Relaxed surfaces of NbSi2 (C222)

Miller indices refer to the conventional cell with roughly a = 8.4 Å, b = 4.8 Å, c = 13.2 Å. A slab's termination, or an adsorbate's site, needn't be the most stable one. Unless it was free, the lattice is the bulk crystal's, which may come from another functional.

A (312) slab (24 Nb and 48 Si atoms), relaxed in r2SCAN with the first 36 atoms held:
72
Lattice="8.2815 0 0 -0.0055 14.0802 0 0 0 22.7833" pbc="T T F"
Si 2.73 6.633 9.64
Nb 8.273 6.628 9.732
Si 5.535 6.573 9.806
Si 4.756 11.157 10.029
Si 4.901 4.126 10.083
Si 7.508 4.115 10.113
Nb 2.063 4.19 10.123
Nb 2.061 11.11 10.079
Si 7.647 11.114 10.148
Si 6.845 8.694 10.39
Si 2.763 1.621 10.481
Si 5.507 1.631 10.455
Nb 8.276 1.626 10.468
Si 1.42 8.638 10.546
Nb 4.132 8.666 10.468
Nb 6.201 13.142 10.813
Si 3.493 13.231 10.784
Si 0.629 13.191 10.894
Si 6.874 5.82 11.89
Nb 4.135 5.815 11.982
Si 1.397 5.76 12.055
Si 0.763 3.313 12.333
Si 0.618 10.344 12.279
Nb 6.204 10.297 12.329
Si 3.37 3.303 12.363
Nb 6.207 3.377 12.373
Si 3.509 10.301 12.398
Si 2.707 7.881 12.64
Si 1.369 0.818 12.705
Nb 4.138 0.813 12.718
Si 6.907 0.808 12.731
Nb 8.276 7.853 12.718
Si 5.563 7.825 12.796
Si 7.636 12.418 13.033
Nb 2.063 12.329 13.063
Si 4.772 12.378 13.143
Si 6.893 7.424 7.466
Si 1.464 7.374 7.589
Nb 4.135 7.403 7.574
Si 0.658 11.973 7.819
Si 0.562 4.859 7.865
Si 3.503 4.937 7.884
Nb 6.185 4.964 7.926
Si 3.554 11.882 7.92
Nb 6.239 11.943 7.964
Si 2.679 9.497 8.101
Si 5.614 9.422 8.216
Si 1.518 2.402 8.328
Nb 8.27 9.473 8.288
Si 6.722 2.416 8.383
Nb 4.119 2.461 8.358
Nb 2.098 13.935 8.645
Si 4.757 13.985 8.604
Si 7.615 13.951 8.605
Nb 8.274 5.004 14.13
Si 2.68 5.02 14.234
Si 5.51 5.01 14.272
Nb 2.026 2.503 14.541
Nb 2.085 9.539 14.517
Si 7.603 2.49 14.617
Si 4.725 2.573 14.596
Si 4.731 9.565 14.566
Si 7.645 9.532 14.653
Si 5.689 0.118 14.777
Nb 4.134 7.047 14.866
Si 6.83 7.056 14.938
Nb 0.012 14.044 14.863
Si 2.688 14.034 14.917
Si 1.42 7.044 14.975
Nb 6.219 11.629 15.198
Si 3.533 11.677 15.24
Si 0.666 11.541 15.309

A (312) slab (24 Nb and 48 Si atoms), relaxed in r2SCAN with the first 36 atoms held:
72
Lattice="8.2815 0 0 -0.0055 14.0802 0 0 0 22.7833" pbc="T T F"
Si 0.666 11.541 6.225
Nb 6.219 11.629 6.336
Si 3.533 11.677 6.293
Si 1.42 7.044 6.558
Si 6.83 7.056 6.595
Si 2.688 14.034 6.616
Nb 4.134 7.047 6.667
Nb 0.012 14.044 6.67
Si 5.689 0.118 6.756
Si 7.603 2.49 6.917
Si 4.725 2.573 6.938
Si 7.645 9.532 6.88
Nb 2.026 2.503 6.992
Nb 2.085 9.539 7.016
Si 4.731 9.565 6.968
Si 2.68 5.02 7.299
Si 5.51 5.01 7.261
Nb 8.274 5.004 7.403
Si 4.772 12.378 8.39
Nb 2.063 12.329 8.47
Si 7.636 12.418 8.5
Si 5.563 7.825 8.737
Si 1.369 0.818 8.828
Nb 4.138 0.813 8.815
Si 6.907 0.808 8.802
Nb 8.276 7.853 8.815
Si 2.707 7.881 8.893
Si 3.509 10.301 9.135
Si 0.763 3.313 9.2
Si 3.37 3.303 9.171
Nb 6.207 3.377 9.161
Nb 6.204 10.297 9.204
Si 0.618 10.344 9.254
Si 1.397 5.76 9.478
Nb 4.135 5.815 9.551
Si 6.874 5.82 9.644
Nb 6.211 13.126 10.739
Si 0.656 13.167 10.676
Si 3.522 13.227 10.797
Si 2.787 1.625 11.056
Si 5.483 1.62 11.094
Si 1.413 8.647 11.051
Nb 4.118 8.66 11.113
Nb 0.001 1.604 11.158
Si 6.817 8.723 11.209
Si 4.91 4.159 11.434
Si 7.658 11.114 11.412
Si 7.505 4.129 11.464
Nb 2.073 4.194 11.471
Nb 2.074 11.105 11.512
Si 4.764 11.143 11.55
Si 5.546 6.583 11.747
Nb 8.26 6.628 11.801
Si 2.72 6.634 11.931
Nb 2.108 13.935 12.912
Si 7.61 13.93 12.963
Si 4.774 13.989 12.964
Si 1.534 2.397 13.244
Si 6.712 2.422 13.166
Nb 4.123 2.471 13.181
Nb 8.266 9.476 13.279
Si 5.608 9.42 13.378
Si 2.68 9.49 13.485
Nb 6.173 4.965 13.624
Nb 6.245 11.933 13.602
Si 0.544 4.885 13.702
Si 3.51 4.938 13.667
Si 3.569 11.889 13.652
Si 0.66 11.976 13.756
Si 1.445 7.359 13.973
Nb 4.131 7.397 13.988
Si 6.904 7.414 14.092

A (312) slab with F added as an adsorbate (1 F, 24 Nb and 48 Si atoms), relaxed in r2SCAN with the first 36 atoms held:
73
Lattice="8.2815 0 0 -0.0055 14.0802 0 0 0 22.7833" pbc="T T F"
Si 0.666 11.541 6.225
Nb 6.219 11.629 6.336
Si 3.533 11.677 6.293
Si 1.42 7.044 6.558
Si 6.83 7.056 6.595
Si 2.688 14.034 6.616
Nb 4.134 7.047 6.667
Nb 0.012 14.044 6.67
Si 5.689 0.118 6.756
Si 7.603 2.49 6.917
Si 4.725 2.573 6.938
Si 7.645 9.532 6.88
Nb 2.026 2.503 6.992
Nb 2.085 9.539 7.016
Si 4.731 9.565 6.968
Si 2.68 5.02 7.299
Si 5.51 5.01 7.261
Nb 8.274 5.004 7.403
Si 4.772 12.378 8.39
Nb 2.063 12.329 8.47
Si 7.636 12.418 8.5
Si 5.563 7.825 8.737
Si 1.369 0.818 8.828
Nb 4.138 0.813 8.815
Si 6.907 0.808 8.802
Nb 8.276 7.853 8.815
Si 2.707 7.881 8.893
Si 3.509 10.301 9.135
Si 0.763 3.313 9.2
Si 3.37 3.303 9.171
Nb 6.207 3.377 9.161
Nb 6.204 10.297 9.204
Si 0.618 10.344 9.254
Si 1.397 5.76 9.478
Nb 4.135 5.815 9.551
Si 6.874 5.82 9.644
Nb 6.206 13.129 10.739
Si 0.652 13.17 10.674
Si 3.52 13.229 10.798
Si 1.413 8.651 11.047
Si 2.794 1.635 11.067
Si 5.482 1.628 11.102
Nb 4.117 8.67 11.101
Nb 8.277 1.604 11.158
Si 6.82 8.716 11.202
Si 7.652 11.119 11.41
Si 7.513 4.132 11.474
Nb 2.079 4.206 11.465
Si 4.914 4.176 11.453
Nb 2.068 11.107 11.511
Si 4.758 11.143 11.553
Si 5.549 6.592 11.761
Nb 8.272 6.628 11.776
Si 2.735 6.653 11.947
Nb 2.104 13.936 12.914
Si 7.61 13.923 12.959
Si 4.773 13.989 12.966
Si 1.527 2.403 13.234
Si 6.712 2.423 13.169
Nb 4.119 2.481 13.2
Si 5.624 9.388 13.347
Nb 8.269 9.474 13.271
Si 2.669 9.49 13.472
Nb 6.209 4.973 13.63
Nb 6.24 11.922 13.603
Si 0.61 4.93 13.745
Si 3.481 4.965 13.672
Si 3.556 11.885 13.651
Si 0.652 11.975 13.761
Si 1.407 7.344 13.96
Si 7.009 7.36 14.104
Nb 4.127 7.443 14.216
F 4.125 7.646 16.091
